Relaxed structures: P4/mmm NbIr(110) on P-3m1 HfTe2(0001)

5 cells of NbIr(110) on 6 of HfTe2(0001), with [001] along [11-20]; the film is strained by +2.8% and +2.1% in the plane and −3.3% along its normal. The learned potential PET-MAD placed the film on the substrate, for up to three pairs of terminations. DFT then relaxed up to 6 Å on each side of the interface, with the rest of the substrate held and the rest of the film rigid, and the same atoms of each slab alone.

The interface (12 Hf, 30 Ir, 30 Nb and 24 Te atoms), relaxed in r2SCAN+rVV10:
96
Lattice="3.9641 0 0 0 20.5979 0 0 0 35.84" pbc="T T F"
Te 1.979 1.141 6.705
Te 3.961 4.574 6.705
Te 1.979 8.007 6.705
Te 3.961 11.44 6.705
Te 1.979 14.873 6.705
Te 3.961 18.306 6.705
Hf 1.978 3.424 8.459
Hf 3.96 6.857 8.459
Hf 1.978 10.29 8.459
Hf 3.96 13.723 8.459
Hf 1.978 17.156 8.459
Hf 3.96 20.589 8.459
Te 3.96 2.288 10.207
Te 1.978 5.721 10.207
Te 3.96 9.154 10.207
Te 1.978 12.587 10.207
Te 3.96 16.02 10.207
Te 1.978 19.453 10.207
Te 1.912 7.997 13.27
Te 3.853 11.505 13.32
Te 0.007 4.534 13.517
Te 2.04 1.231 13.632
Te 1.886 14.864 13.612
Te 0.18 18.355 13.653
Hf 3.9 6.952 15.021
Hf 1.861 10.307 14.972
Hf 0.042 0.12 15.323
Hf 2.022 3.611 15.344
Hf 3.81 13.584 15.257
Hf 2.221 17.123 15.31
Te 3.849 9.211 16.718
Te 1.885 6.008 16.997
Te 0.058 2.421 17.145
Te 1.757 12.389 17.062
Te 0.268 15.863 17.079
Te 2.029 19.458 17.064
Nb 3.295 0.671 19.381
Nb 3.265 4.867 19.396
Ir 1.373 7.03 19.428
Ir 1.358 11.041 19.405
Nb 3.33 13.239 19.357
Nb 3.24 17.304 19.407
Ir 1.276 2.834 19.456
Nb 3.32 9.025 19.465
Ir 1.273 15.228 19.475
Ir 1.303 19.299 19.529
Ir 1.314 0.796 21.3
Nb 3.297 2.836 21.299
Ir 1.33 4.899 21.27
Nb 3.316 6.943 21.329
Ir 1.32 9.042 21.308
Nb 3.32 11.128 21.294
Ir 1.348 13.165 21.269
Nb 3.283 15.229 21.322
Ir 1.279 17.278 21.328
Nb 3.281 19.339 21.397
Nb 3.306 9.041 23.237
Nb 3.304 13.15 23.243
Nb 3.297 0.83 23.261
Ir 1.314 2.863 23.281
Nb 3.295 4.913 23.251
Ir 1.321 6.968 23.284
Ir 1.324 11.106 23.277
Ir 1.308 15.203 23.291
Nb 3.278 17.261 23.263
Ir 1.304 19.341 23.312
Ir 1.311 0.796 25.232
Nb 3.294 2.858 25.247
Ir 1.311 4.915 25.232
Nb 3.294 6.978 25.247
Ir 1.311 9.035 25.232
Nb 3.294 11.097 25.247
Ir 1.311 13.154 25.232
Nb 3.294 15.217 25.247
Ir 1.311 17.274 25.232
Nb 3.294 19.337 25.247
Nb 3.297 0.798 27.182
Ir 1.312 2.856 27.244
Nb 3.297 4.918 27.182
Ir 1.312 6.976 27.244
Nb 3.297 9.037 27.182
Ir 1.312 11.095 27.244
Nb 3.297 13.157 27.182
Ir 1.312 15.215 27.244
Nb 3.297 17.277 27.182
Ir 1.312 19.334 27.244
Ir 1.313 0.797 29.072
Nb 3.298 2.86 29.121
Ir 1.313 4.916 29.072
Nb 3.298 6.98 29.121
Ir 1.313 9.036 29.072
Nb 3.298 11.1 29.121
Ir 1.313 13.155 29.072
Nb 3.298 15.219 29.121
Ir 1.313 17.275 29.072
Nb 3.298 19.339 29.121

The strained slab of P4/mmm NbIr(110) alone (30 Ir and 30 Nb atoms), relaxed in r2SCAN+rVV10:
60
Lattice="3.9641 0 0 0 20.5979 0 0 0 23.04" pbc="T T F"
Nb 3.51 0.573 6.624
Nb 3.524 5.145 6.616
Nb 3.523 8.813 6.615
Nb 3.513 13.394 6.623
Nb 3.552 17.274 6.665
Ir 0.851 2.868 6.753
Ir 1.35 6.981 6.764
Ir 0.846 11.093 6.753
Ir 1.279 15.245 6.756
Ir 1.274 19.316 6.76
Nb 3.098 2.855 8.547
Nb 3.096 11.108 8.546
Ir 1.314 0.801 8.605
Ir 1.304 4.91 8.62
Ir 1.306 9.053 8.619
Ir 1.317 13.162 8.604
Ir 1.294 17.28 8.646
Nb 3.266 6.981 8.708
Nb 3.246 15.232 8.651
Nb 3.244 19.328 8.651
Nb 3.31 0.797 10.585
Ir 1.256 2.853 10.57
Nb 3.305 4.911 10.586
Ir 1.303 6.981 10.592
Nb 3.305 9.053 10.587
Ir 1.255 11.11 10.57
Nb 3.311 13.167 10.584
Ir 1.299 15.216 10.591
Nb 3.306 17.28 10.567
Ir 1.298 19.344 10.59
Ir 1.296 0.801 12.535
Ir 1.296 4.92 12.535
Ir 1.296 9.04 12.535
Ir 1.296 13.159 12.535
Ir 1.296 17.279 12.535
Nb 3.279 2.863 12.551
Nb 3.279 6.983 12.551
Nb 3.279 11.103 12.551
Nb 3.279 15.222 12.551
Nb 3.279 19.342 12.551
Nb 3.282 0.803 14.486
Ir 1.297 2.861 14.547
Nb 3.282 4.923 14.486
Ir 1.297 6.981 14.547
Nb 3.282 9.043 14.486
Ir 1.297 11.101 14.547
Nb 3.282 13.162 14.486
Ir 1.297 15.22 14.547
Nb 3.282 17.282 14.486
Ir 1.297 19.34 14.547
Ir 1.298 0.802 16.376
Nb 3.283 2.865 16.425
Ir 1.298 4.921 16.376
Nb 3.283 6.985 16.425
Ir 1.298 9.041 16.376
Nb 3.283 11.105 16.425
Ir 1.298 13.16 16.376
Nb 3.283 15.224 16.425
Ir 1.298 17.28 16.376
Nb 3.283 19.344 16.425
